Relaxed structures from a DFT study of the C54 TiSi2(001) / 7 atomic planes of Ti-terminated rock-salt TiN(111) / C54 TiSi2(001) junction

They can include metastable forms and reference structures, such as a clean host or a free molecule. Learned potentials proposed many of the starting structures, and made any amorphous part.

The stack (21 N, 60 Si and 58 Ti atoms), relaxed in r2SCAN under constraints:
139
Lattice="8.1245 0 0 -4.0622 7.0644 0 0 0 42" pbc="T T F"
Ti 2.031 1.177 6.5
Si 4.774 1.177 6.5
Si 7.412 1.177 6.5
Ti -2.031 3.532 6.5
Si 0.712 3.532 6.5
Si 3.35 3.532 6.5
Si -3.35 5.887 6.5
Si -0.712 5.887 6.5
Ti 2.031 5.887 6.5
Ti 0 0 8.638
Si 2.743 0 8.638
Si 5.381 0 8.638
Si -1.319 2.355 8.638
Si 1.319 2.355 8.638
Ti 4.062 2.355 8.638
Ti 0 4.71 8.638
Si 2.743 4.71 8.638
Si 5.381 4.71 8.638
Si 0.713 1.21 10.795
Si 3.333 1.181 10.819
Ti 6.092 1.174 10.788
Si -0.71 3.52 10.818
Ti 2.043 3.529 10.789
Si 4.812 3.504 10.776
Ti -2.031 5.889 10.762
Si 0.718 5.891 10.809
Si 3.34 5.896 10.777
Si 1.338 0.028 12.859
Si 1.294 4.687 12.932
Ti 4.057 4.675 12.856
Si -1.313 4.756 12.895
Si 2.741 7.044 12.931
Ti 4.069 0.015 12.982
Ti -0.012 2.347 13.039
Si 5.378 2.329 12.973
Si 2.767 2.385 12.977
Si -3.358 5.898 14.822
Ti 1.899 1.247 15.041
Ti -1.903 3.607 15.01
Ti 2.024 5.794 15.023
Si 3.615 3.646 15.2
Si -0.788 6.099 15.22
Si 7.35 0.954 15.27
Si 4.721 1.156 15.295
Si 0.713 3.567 15.263
Ti -3.399 5.954 17.295
Ti 0.129 1.941 17.438
Ti 5.241 2.885 17.39
Ti 2.351 3.923 17.387
Ti -0.457 4.871 17.383
Ti 1.849 7.017 17.439
Ti 3.042 0.849 17.46
N 1.259 0.548 18.52
N 6.474 1.595 18.545
N 3.554 2.579 18.53
N -2.244 4.588 18.497
N 2.998 5.612 18.512
N 0.11 6.59 18.541
N 0.671 3.592 18.571
Ti 7.662 0.223 19.7
Ti 1.844 2.244 19.708
Ti -1.074 3.239 19.711
Ti 4.138 4.276 19.69
Ti 1.245 5.274 19.709
Ti -1.661 6.251 19.687
Ti 4.732 1.231 19.764
N 2.992 0.896 20.94
N 0.08 1.897 20.942
N 2.42 3.922 20.941
N -0.499 4.934 20.94
N -3.385 5.933 20.93
N 1.841 6.958 20.939
N 5.306 2.923 20.951
Ti 1.252 0.56 22.117
Ti 6.446 1.569 22.181
Ti 3.582 2.605 22.194
Ti 0.676 3.582 22.172
Ti -2.218 4.58 22.191
Ti 2.994 5.617 22.17
Ti 0.077 6.612 22.173
N 7.633 0.196 23.336
N 1.811 2.266 23.34
N 1.249 5.264 23.31
N 4.724 1.243 23.361
N -1.077 3.243 23.369
N 4.165 4.267 23.384
N -1.633 6.277 23.351
Ti 2.941 0.942 24.42
Ti 0.071 1.838 24.442
Ti 1.792 6.915 24.443
Ti 2.377 3.985 24.498
Ti -0.43 4.933 24.494
Ti -3.32 5.971 24.491
Ti 5.32 2.9 24.586
Si 1.262 0.636 26.587
Si 6.756 0.841 26.61
Si 1.208 5.29 26.618
Si 2.708 2.758 26.662
Si -1.693 5.214 26.683
Ti 4.083 0.545 26.839
Ti -0.103 3.063 26.858
Ti 3.824 5.251 26.871
Si 5.279 2.961 27.059
Ti 1.932 6.511 28.842
Ti 1.913 1.779 28.9
Si 0.625 4.171 28.949
Si -3.459 6.529 28.908
Si -0.847 6.473 28.904
Si -0.821 1.814 28.951
Si 4.643 1.765 29.022
Si 3.233 4.103 28.986
Ti -2.137 4.183 29.026
Ti -0.11 0.62 31.093
Si 2.649 0.613 31.063
Si 5.269 0.583 31.087
Si -1.421 2.962 31.105
Si 1.202 2.967 31.073
Ti 3.951 2.968 31.119
Ti -0.124 5.329 31.093
Si 2.63 5.339 31.064
Si -2.892 5.354 31.106
Si 0.6 1.794 33.244
Si 3.238 1.794 33.244
Ti 5.981 1.794 33.244
Si -0.825 4.149 33.244
Ti 1.919 4.149 33.244
Si 4.662 4.149 33.244
Ti -2.144 6.504 33.244
Si 0.6 6.504 33.244
Si 3.238 6.504 33.244
Si 1.207 0.617 35.382
Ti 3.95 0.617 35.382
Si 6.693 0.617 35.382
Ti -0.112 2.972 35.382
Si 2.631 2.972 35.382
Si 5.269 2.972 35.382
Si -1.431 5.326 35.382
Si 1.207 5.326 35.382
Ti 3.95 5.326 35.382

The stack (21 N, 60 Si and 58 Ti atoms), relaxed in r2SCAN under constraints:
139
Lattice="8.1245 0 0 -4.0622 7.0644 0 0 0 42" pbc="T T F"
Ti 2.031 1.177 6.5
Si 4.774 1.177 6.5
Si 7.412 1.177 6.5
Ti -2.031 3.532 6.5
Si 0.712 3.532 6.5
Si 3.35 3.532 6.5
Si -3.35 5.887 6.5
Si -0.712 5.887 6.5
Ti 2.031 5.887 6.5
Ti 0 0 8.638
Si 2.743 0 8.638
Si 5.381 0 8.638
Si -1.319 2.355 8.638
Si 1.319 2.355 8.638
Ti 4.062 2.355 8.638
Ti 0 4.71 8.638
Si 2.743 4.71 8.638
Si 5.381 4.71 8.638
Si 0.714 1.187 10.818
Si 3.319 1.199 10.775
Ti 6.085 1.181 10.788
Si -0.709 3.5 10.801
Ti 2.034 3.533 10.787
Si 4.794 3.529 10.811
Ti -2.03 5.882 10.765
Si 0.724 5.878 10.776
Si 3.344 5.885 10.806
Ti 4.078 0.033 12.863
Si 6.834 0.02 12.93
Si -1.336 4.686 12.869
Si 1.32 4.724 12.925
Si -2.747 7.013 12.903
Si 5.372 2.335 12.977
Ti 0.017 2.354 13.039
Si 2.756 2.375 12.96
Ti 4.056 4.697 12.966
Si -0.694 5.886 14.842
Ti 1.934 1.084 15.013
Ti -1.89 3.485 15.047
Ti 2.007 5.979 15.019
Si 4.576 1.159 15.154
Si 4.792 5.675 15.206
Si 7.425 1.149 15.305
Si 3.418 3.558 15.253
Si 0.828 3.679 15.252
Ti -0.676 5.807 17.312
Ti 5.773 0.808 17.385
Ti 2.883 1.827 17.397
Ti -0.124 2.745 17.433
Ti 2.215 4.765 17.438
Ti -3.636 6.912 17.373
Ti 5.085 3.881 17.462
N 3.979 0.443 18.492
N 1.104 1.471 18.533
N 0.471 4.478 18.519
N -2.418 5.53 18.511
N 2.794 6.486 18.537
N 6.258 2.499 18.551
N 3.384 3.483 18.589
Ti 2.215 0.11 19.681
Ti 7.437 1.125 19.712
Ti 4.538 2.136 19.722
Ti 1.654 3.144 19.723
Ti -1.233 4.16 19.723
Ti 3.965 5.173 19.736
Ti 1.053 6.188 19.696
N 5.711 0.792 20.935
N 2.808 1.807 20.941
N -0.11 2.807 20.943
N 2.219 4.827 20.947
N -0.684 5.84 20.93
N -3.568 6.848 20.941
N 5.124 3.831 20.962
Ti 1.06 1.466 22.122
Ti 3.951 0.451 22.162
Ti 6.255 2.479 22.176
Ti 3.395 3.511 22.2
Ti 0.49 4.491 22.179
Ti -2.401 5.492 22.205
Ti 2.811 6.517 22.177
N 7.442 1.104 23.339
N 1.622 3.172 23.344
N 1.062 6.174 23.314
N 2.244 0.122 23.354
N 4.536 2.146 23.361
N -1.264 4.148 23.372
N 3.98 5.173 23.391
Ti 5.667 0.757 24.443
Ti 2.755 1.847 24.42
Ti -0.117 2.745 24.447
Ti 2.187 4.893 24.503
Ti -0.617 5.838 24.499
Ti -3.508 6.879 24.493
Ti 5.133 3.804 24.585
Si 1.073 1.547 26.589
Si 6.565 1.75 26.612
Si 1.016 6.202 26.621
Si 2.516 3.671 26.67
Si -1.88 6.13 26.688
Ti 3.891 1.458 26.841
Ti -0.294 3.974 26.859
Ti 3.634 6.163 26.873
Si 5.09 3.873 27.06
Ti 5.803 0.358 28.844
Si 3.023 0.321 28.906
Si 0.412 0.377 28.911
Ti 1.721 2.69 28.904
Si -1.012 2.726 28.952
Si 4.452 2.678 29.023
Si 3.041 5.014 28.989
Ti -2.329 5.095 29.028
Si 0.433 5.083 28.951
Ti -0.303 1.532 31.095
Si 2.457 1.525 31.066
Si 5.077 1.495 31.089
Si -1.613 3.874 31.107
Si 1.009 3.879 31.075
Ti 3.759 3.88 31.121
Ti -0.316 6.241 31.095
Si -3.084 6.266 31.108
Si 2.438 6.25 31.066
Ti 1.726 0.352 33.246
Si 4.47 0.352 33.246
Si 7.108 0.352 33.246
Si 0.407 2.706 33.246
Si 3.045 2.706 33.246
Ti 5.789 2.706 33.246
Si -1.017 5.061 33.246
Ti 1.726 5.061 33.246
Si 4.47 5.061 33.246
Si 1.014 1.529 35.384
Ti 3.757 1.529 35.384
Si 6.501 1.529 35.384
Ti -0.305 3.884 35.384
Si 2.438 3.884 35.384
Si 5.076 3.884 35.384
Si -1.624 6.239 35.384
Si 1.014 6.239 35.384
Ti 3.757 6.239 35.384

The stack (21 N, 60 Si and 58 Ti atoms), relaxed in r2SCAN under constraints:
139
Lattice="8.1245 0 0 -4.0622 7.0644 0 0 0 42" pbc="T T F"
Ti 2.031 1.177 6.5
Si 4.774 1.177 6.5
Si 7.412 1.177 6.5
Ti -2.031 3.532 6.5
Si 0.712 3.532 6.5
Si 3.35 3.532 6.5
Si -3.35 5.887 6.5
Si -0.712 5.887 6.5
Ti 2.031 5.887 6.5
Ti 0 0 8.638
Si 2.743 0 8.638
Si 5.381 0 8.638
Si -1.319 2.355 8.638
Si 1.319 2.355 8.638
Ti 4.062 2.355 8.638
Ti 0 4.71 8.638
Si 2.743 4.71 8.638
Si 5.381 4.71 8.638
Si 0.712 1.188 10.818
Si 3.316 1.2 10.775
Ti 6.083 1.181 10.788
Si -0.71 3.5 10.801
Ti 2.033 3.533 10.787
Si 4.792 3.53 10.811
Ti -2.032 5.883 10.765
Si 0.722 5.879 10.777
Si 3.342 5.887 10.806
Ti 4.075 0.035 12.863
Si 6.831 0.021 12.931
Si -1.338 4.686 12.868
Si 1.317 4.725 12.925
Si -2.75 7.014 12.903
Si 5.37 2.336 12.977
Ti 0.014 2.356 13.04
Si 2.753 2.377 12.961
Ti 4.053 4.699 12.965
Si -0.698 5.888 14.841
Ti 1.929 1.087 15.012
Ti -1.894 3.488 15.048
Ti 2.003 5.98 15.021
Si 4.571 1.162 15.154
Si 4.79 5.677 15.205
Si 7.419 1.152 15.306
Si 3.413 3.56 15.253
Si 0.821 3.68 15.255
Ti -0.683 5.803 17.311
Ti 5.765 0.804 17.384
Ti 2.872 1.826 17.399
Ti -0.131 2.745 17.437
Ti 2.207 4.762 17.436
Ti -3.644 6.908 17.377
Ti 5.078 3.876 17.463
N 3.972 0.441 18.492
N 1.097 1.471 18.536
N 0.464 4.473 18.52
N -2.427 5.529 18.509
N 2.787 6.485 18.537
N 6.253 2.495 18.552
N 3.376 3.476 18.59
Ti 2.209 0.107 19.679
Ti 7.435 1.118 19.72
Ti 4.537 2.135 19.722
Ti 1.649 3.146 19.736
Ti -1.244 4.164 19.72
Ti 3.955 5.166 19.724
Ti 1.044 6.182 19.692
N 5.707 0.788 20.938
N 2.798 1.801 20.944
N -0.112 2.814 20.949
N -0.678 5.84 20.928
N -3.581 6.845 20.933
N 5.114 3.821 20.955
N 2.211 4.825 20.96
Ti 3.946 0.455 22.152
Ti 1.058 1.467 22.166
Ti 6.285 2.484 22.168
Ti 3.386 3.494 22.209
Ti 0.488 4.484 22.196
Ti -2.422 5.5 22.164
Ti 2.777 6.502 22.168
N 2.22 0.125 23.298
N 7.467 1.106 23.336
N 4.498 2.131 23.352
N 1.623 3.161 23.396
N -1.254 4.181 23.351
N 3.959 5.137 23.38
N 1.069 6.193 23.367
Ti -3.544 6.789 24.425
Ti 5.726 0.857 24.45
Ti 2.723 1.775 24.489
Ti -0.169 2.797 24.504
Ti 5.177 3.758 24.512
Ti -0.674 5.903 24.452
Ti 2.214 4.863 24.577
Si 2.186 0.04 26.635
Si 6.304 2.45 26.582
Si 0.717 6.982 26.633
Si 1.029 2.439 26.733
Si 4.874 4.987 26.685
Ti 7.493 0.113 26.84
Ti 3.67 2.513 26.875
Ti -0.465 4.684 26.867
Si 2.236 4.776 27.047
Ti 5.586 1.244 28.848
Si 2.848 1.223 28.927
Si 0.231 1.263 28.911
Ti -2.515 5.966 28.924
Si -1.231 3.579 28.957
Ti 1.525 3.565 29.025
Si 4.288 3.65 28.985
Si 0.221 5.939 28.962
Si 2.877 5.977 29.02
Si 0.809 0.07 31.078
Ti 3.569 0.066 31.101
Si 6.311 0.099 31.088
Ti -0.481 2.418 31.1
Si 2.285 2.4 31.113
Si 4.889 2.412 31.07
Si -1.803 4.777 31.083
Si 0.817 4.785 31.112
Ti 3.571 4.781 31.123
Ti 1.54 1.245 33.251
Si 4.283 1.245 33.251
Si 6.921 1.245 33.251
Si 0.221 3.599 33.251
Si 2.859 3.599 33.251
Ti 5.602 3.599 33.251
Si -1.204 5.954 33.251
Ti 1.54 5.954 33.251
Si 4.283 5.954 33.251
Si 2.252 0.067 35.389
Si 4.89 0.067 35.389
Ti 7.633 0.067 35.389
Si 0.827 2.422 35.389
Ti 3.571 2.422 35.389
Si 6.314 2.422 35.389
Ti -0.492 4.777 35.389
Si 2.252 4.777 35.389
Si 4.89 4.777 35.389

The stack (21 N, 60 Si and 58 Ti atoms), relaxed in r2SCAN under constraints:
139
Lattice="8.1245 0 0 -4.0622 7.0644 0 0 0 42" pbc="T T F"
Ti 2.031 1.177 6.5
Si 4.774 1.177 6.5
Si 7.412 1.177 6.5
Ti -2.031 3.532 6.5
Si 0.712 3.532 6.5
Si 3.35 3.532 6.5
Si -3.35 5.887 6.5
Si -0.712 5.887 6.5
Ti 2.031 5.887 6.5
Ti 0 0 8.638
Si 2.743 0 8.638
Si 5.381 0 8.638
Si -1.319 2.355 8.638
Si 1.319 2.355 8.638
Ti 4.062 2.355 8.638
Ti 0 4.71 8.638
Si 2.743 4.71 8.638
Si 5.381 4.71 8.638
Si 0.712 1.189 10.818
Si 3.315 1.204 10.776
Ti 6.083 1.179 10.788
Si -0.71 3.498 10.795
Ti 2.034 3.534 10.789
Si 4.794 3.527 10.818
Ti -2.03 5.883 10.762
Si 0.724 5.877 10.777
Si 3.346 5.882 10.808
Ti 4.069 0.033 12.856
Si 6.831 0.021 12.932
Si -1.339 4.68 12.859
Si 1.323 4.729 12.931
Si -2.749 7.016 12.896
Si 5.359 2.323 12.977
Ti 0.014 2.361 13.041
Si 2.747 2.379 12.973
Ti 4.056 4.691 12.978
Si -0.698 5.874 14.823
Ti 1.909 1.102 15.008
Ti -1.895 3.459 15.04
Ti 2.046 5.974 15.024
Si 4.517 1.061 15.201
Si 4.85 5.675 15.206
Si 7.417 1.136 15.261
Si 3.412 3.545 15.293
Si 0.776 3.754 15.273
Ti -0.646 5.795 17.296
Ti 5.788 0.765 17.382
Ti 2.898 1.802 17.39
Ti -0.112 2.752 17.442
Ti 2.227 4.737 17.436
Ti -3.596 6.887 17.379
Ti 5.096 3.841 17.46
N 2.261 0.099 18.494
N 4.586 2.115 18.529
N 1.66 3.098 18.543
N -1.245 4.139 18.522
N 3.968 5.167 18.537
N 1.079 6.142 18.511
N 7.468 1.105 18.57
Ti 4.003 0.416 19.685
Ti 1.093 1.448 19.708
Ti 6.296 2.446 19.717
Ti 0.477 4.471 19.71
Ti -2.386 5.5 19.689
Ti 2.832 6.486 19.696
Ti 3.394 3.466 19.756
N 5.722 0.771 20.94
N 2.831 1.767 20.937
N -0.073 2.793 20.946
N 5.145 3.803 20.943
N 2.24 4.808 20.94
N -0.658 5.815 20.932
N -3.553 6.823 20.941
Ti 1.093 6.151 22.141
Ti 2.258 0.089 22.168
Ti 7.459 1.112 22.183
Ti 4.543 2.122 22.159
Ti 1.67 3.109 22.19
Ti -1.233 4.143 22.176
Ti 4.002 5.157 22.161
N 1.093 1.464 23.341
N 6.32 2.437 23.341
N 3.375 3.475 23.338
N 0.501 4.464 23.346
N 3.981 0.408 23.366
N -2.397 5.458 23.361
N 2.857 6.516 23.37
Ti 5.104 3.703 24.413
Ti 2.207 4.872 24.41
Ti 5.703 0.766 24.484
Ti 2.84 1.761 24.513
Ti -0.062 2.787 24.525
Ti -0.665 5.769 24.537
Ti -3.463 6.877 24.456
Si 4.549 2.115 26.465
Si 1.41 6.256 26.624
Si -1.489 6.962 26.62
Si 1.304 1.862 26.692
Si 0.16 4.08 26.739
Si 3.81 6.242 26.74
Ti 6.935 1.559 26.862
Ti 2.791 3.877 26.858
Ti -2.383 4.505 26.857
Ti 0.97 0.301 28.808
Si 3.703 0.298 28.899
Si 3.784 5.004 28.924
Si 6.273 0.339 28.959
Si 2.254 2.66 28.966
Ti 4.989 2.674 28.956
Si -0.453 2.781 28.958
Ti 0.986 5.054 28.971
Si -1.678 5.107 29.14
Si 0.24 1.488 31.053
Ti 2.995 1.493 31.102
Si 5.745 1.502 31.114
Si 1.687 3.855 31.108
Si 4.328 3.859 31.103
Si -2.407 6.236 31.116
Si 0.205 6.223 31.11
Ti 2.981 6.207 31.081
Ti -1.064 3.847 31.175
Si 2.277 0.32 33.267
Ti 5.02 0.32 33.267
Si 7.764 0.32 33.267
Ti 0.958 2.675 33.267
Si 3.702 2.675 33.267
Si 6.339 2.675 33.267
Si -0.361 5.03 33.267
Si 2.277 5.03 33.267
Ti 5.02 5.03 33.267
Si 1.67 1.497 35.405
Si 4.308 1.497 35.405
Ti 7.052 1.497 35.405
Si 0.246 3.852 35.405
Ti 2.989 3.852 35.405
Si 5.733 3.852 35.405
Ti -1.073 6.207 35.405
Si 1.67 6.207 35.405
Si 4.308 6.207 35.405

One of the parted halves (21 N, 30 Si and 43 Ti atoms), relaxed in r2SCAN with the first 18 atoms held:
94
Lattice="8.1245 0 0 -4.0622 7.0644 0 0 0 42" pbc="T T F"
Ti 2.031 1.177 6.5
Si 4.774 1.177 6.5
Si 7.412 1.177 6.5
Ti -2.031 3.532 6.5
Si 0.712 3.532 6.5
Si 3.35 3.532 6.5
Si -3.35 5.887 6.5
Si -0.712 5.887 6.5
Ti 2.031 5.887 6.5
Ti 0 0 8.638
Si 2.743 0 8.638
Si 5.381 0 8.638
Si -1.319 2.355 8.638
Si 1.319 2.355 8.638
Ti 4.062 2.355 8.638
Ti 0 4.71 8.638
Si 2.743 4.71 8.638
Si 5.381 4.71 8.638
Si 0.711 1.211 10.796
Si 3.332 1.182 10.818
Ti 6.091 1.175 10.789
Si -0.711 3.52 10.819
Ti 2.042 3.53 10.789
Si 4.81 3.504 10.776
Ti -2.033 5.89 10.763
Si 0.717 5.892 10.809
Si 3.34 5.897 10.777
Si 1.339 0.028 12.86
Si 1.291 4.687 12.932
Ti 4.054 4.674 12.856
Si -1.316 4.758 12.896
Si 2.736 7.043 12.933
Ti 4.067 0.017 12.979
Ti -0.015 2.347 13.043
Si 5.378 2.329 12.973
Si 2.763 2.385 12.978
Si -3.363 5.896 14.821
Ti 1.891 1.251 15.04
Ti -1.91 3.607 15.009
Ti 2.016 5.796 15.024
Si 3.607 3.644 15.201
Si -0.786 6.102 15.212
Si 7.34 0.951 15.277
Si 4.711 1.161 15.296
Si 0.705 3.576 15.261
Ti -3.42 5.977 17.295
Ti 0.113 1.955 17.436
Ti 5.226 2.899 17.389
Ti 2.334 3.938 17.382
Ti -0.473 4.88 17.377
Ti 1.835 7.029 17.434
Ti 3.024 0.862 17.458
N 1.243 0.563 18.527
N 6.459 1.605 18.549
N 3.536 2.588 18.533
N -2.263 4.605 18.497
N 2.981 5.629 18.516
N 0.094 6.606 18.544
N 0.656 3.603 18.571
Ti 7.646 0.234 19.715
Ti 1.824 2.257 19.719
Ti -1.091 3.256 19.71
Ti 4.119 4.287 19.683
Ti 1.228 5.283 19.711
Ti -1.678 6.264 19.696
Ti 4.72 1.249 19.774
N 2.977 0.899 20.938
N 0.071 1.915 20.938
N 5.289 2.933 20.931
N 2.4 3.939 20.933
N -0.511 4.947 20.932
N -3.408 5.952 20.921
N 1.821 6.968 20.936
Ti 1.24 0.576 22.163
Ti 6.459 1.581 22.175
Ti 3.555 2.595 22.171
Ti 0.652 3.6 22.164
Ti -2.251 4.607 22.156
Ti 2.972 5.621 22.162
Ti 0.072 6.626 22.172
N 7.619 0.236 23.373
N 4.715 1.246 23.38
N 1.813 2.256 23.379
N -1.087 3.266 23.377
N 4.133 4.275 23.372
N 1.234 5.281 23.376
N -1.669 6.29 23.372
Ti 2.972 0.908 24.441
Ti 0.068 1.915 24.438
Ti 5.294 2.931 24.441
Ti 2.395 3.939 24.436
Ti -0.512 4.951 24.437
Ti -3.411 5.956 24.44
Ti 1.813 6.966 24.444

One of the parted halves (21 N, 30 Si and 43 Ti atoms, net moment 4.1 μB), relaxed in r2SCAN with the first 18 atoms held:
94
Lattice="8.1245 0 0 -4.0622 7.0644 0 0 0 42" pbc="T T F"
Ti 2.031 1.177 6.5
Si 4.774 1.177 6.5
Si 7.412 1.177 6.5
Ti -2.031 3.532 6.5
Si 0.712 3.532 6.5
Si 3.35 3.532 6.5
Si -3.35 5.887 6.5
Si -0.712 5.887 6.5
Ti 2.031 5.887 6.5
Ti 0 0 8.638
Si 2.743 0 8.638
Si 5.381 0 8.638
Si -1.319 2.355 8.638
Si 1.319 2.355 8.638
Ti 4.062 2.355 8.638
Ti 0 4.71 8.638
Si 2.743 4.71 8.638
Si 5.381 4.71 8.638
Si 0.711 1.211 10.796
Si 3.332 1.182 10.818
Ti 6.091 1.175 10.789
Si -0.711 3.52 10.819
Ti 2.042 3.53 10.789
Si 4.81 3.505 10.776
Ti -2.033 5.89 10.763
Si 0.717 5.892 10.809
Si 3.34 5.897 10.777
Si 1.339 0.028 12.861
Si 1.292 4.688 12.932
Ti 4.055 4.675 12.856
Si -1.315 4.758 12.897
Si 2.737 7.044 12.932
Ti 4.068 0.017 12.978
Ti -0.015 2.347 13.042
Si 5.378 2.329 12.973
Si 2.764 2.385 12.978
Si -3.364 5.897 14.824
Ti 1.893 1.251 15.041
Ti -1.91 3.608 15.009
Ti 2.018 5.797 15.024
Si 3.605 3.642 15.198
Si -0.787 6.1 15.209
Si 7.343 0.953 15.274
Si 4.711 1.16 15.294
Si 0.707 3.577 15.26
Ti -3.416 5.977 17.299
Ti 0.115 1.956 17.438
Ti 5.228 2.9 17.391
Ti 2.337 3.939 17.384
Ti -0.47 4.883 17.379
Ti 1.837 7.031 17.436
Ti 3.028 0.864 17.46
N 1.246 0.564 18.526
N 6.463 1.607 18.548
N 3.538 2.59 18.531
N -2.259 4.606 18.496
N 2.984 5.63 18.515
N 0.097 6.606 18.543
N 0.658 3.605 18.57
Ti 7.649 0.236 19.71
Ti 1.828 2.258 19.716
Ti -1.089 3.258 19.706
Ti 4.123 4.287 19.679
Ti 1.231 5.286 19.707
Ti -1.674 6.266 19.692
Ti 4.723 1.251 19.764
N 2.98 0.901 20.943
N 0.074 1.916 20.942
N 5.292 2.934 20.936
N 2.404 3.939 20.938
N -0.507 4.949 20.936
N -3.405 5.953 20.925
N 1.824 6.97 20.94
Ti 1.243 0.576 22.167
Ti 6.463 1.581 22.177
Ti 3.56 2.596 22.175
Ti 0.655 3.601 22.168
Ti -2.247 4.608 22.157
Ti 2.976 5.621 22.164
Ti 0.074 6.628 22.175
N 7.622 0.236 23.368
N 4.719 1.247 23.374
N 1.816 2.257 23.373
N -1.084 3.267 23.369
N 4.137 4.276 23.366
N 1.236 5.282 23.369
N -1.667 6.29 23.366
Ti 2.976 0.907 24.443
Ti 0.071 1.916 24.441
Ti 5.299 2.931 24.443
Ti 2.398 3.94 24.44
Ti -0.508 4.951 24.44
Ti -3.407 5.955 24.441
Ti 1.817 6.964 24.445

One of the parted halves (30 Si and 15 Ti atoms), relaxed in r2SCAN with the first 18 atoms held:
45
Lattice="8.1245 0 0 -4.0622 7.0644 0 0 0 42" pbc="T T F"
Si 0.6 1.794 33.244
Si 3.238 1.794 33.244
Ti 5.981 1.794 33.244
Si -0.825 4.149 33.244
Ti 1.919 4.149 33.244
Si 4.662 4.149 33.244
Ti -2.144 6.504 33.244
Si 0.6 6.504 33.244
Si 3.238 6.504 33.244
Si 1.207 0.617 35.382
Ti 3.95 0.617 35.382
Si 6.693 0.617 35.382
Ti -0.112 2.972 35.382
Si 2.631 2.972 35.382
Si 5.269 2.972 35.382
Si -1.431 5.326 35.382
Si 1.207 5.326 35.382
Ti 3.95 5.326 35.382
Si 1.201 0.601 26.8
Ti 3.949 0.617 26.785
Si 6.701 0.636 26.802
Ti -0.115 2.971 26.784
Si 2.633 2.987 26.799
Si 5.259 2.953 26.801
Si -1.424 5.346 26.801
Si 1.198 5.306 26.8
Ti 3.948 5.326 26.785
Si -0.835 1.792 28.947
Ti 1.918 1.794 28.946
Si 4.671 1.797 28.948
Ti -2.145 4.149 28.944
Si 3.227 4.145 28.947
Si 0.608 4.152 28.948
Si -3.454 6.507 28.947
Si -0.835 6.501 28.948
Ti 1.918 6.504 28.944
Ti -0.113 0.617 31.096
Si 2.64 0.62 31.095
Si 5.259 0.614 31.095
Si -1.422 2.975 31.095
Si 1.196 2.969 31.095
Ti 3.949 2.972 31.096
Si -2.866 5.324 31.095
Ti -0.113 5.326 31.096
Si 2.64 5.329 31.095
